Relaxed surfaces of BaSiC3 (R-3m)

Miller indices refer to the conventional cell with roughly a = 4.3 Å, c = 30.5 Å. A slab's termination, or an adsorbate's site, needn't be the most stable one. Unless it was free, the lattice is the bulk crystal's, which may come from another functional.

A (0001) slab (4 Ba, 12 C and 4 Si atoms), relaxed in r2SCAN with the first 10 atoms held:
20
Lattice="4.3013 0 0 -2.1507 3.7251 0 0 0 33.4386" pbc="T T F"
Si 0 2.483 12.906
Si 0 0 13.081
Ba 2.151 1.242 15.352
C 1.434 0 18.087
C 2.868 0 18.087
C -0.717 1.242 18.087
C 0.717 1.242 18.087
C -1.434 2.483 18.087
C 1.434 2.483 18.087
Ba 0 0 20.822
C 1.434 0 7.864
C 2.868 0 7.864
C -0.717 1.242 7.864
C 0.717 1.242 7.864
C -1.434 2.483 7.864
C 1.434 2.483 7.864
Ba 2.151 1.242 10.647
Si 2.151 1.242 23.158
Si 0 2.483 23.193
Ba 0 0 25.468
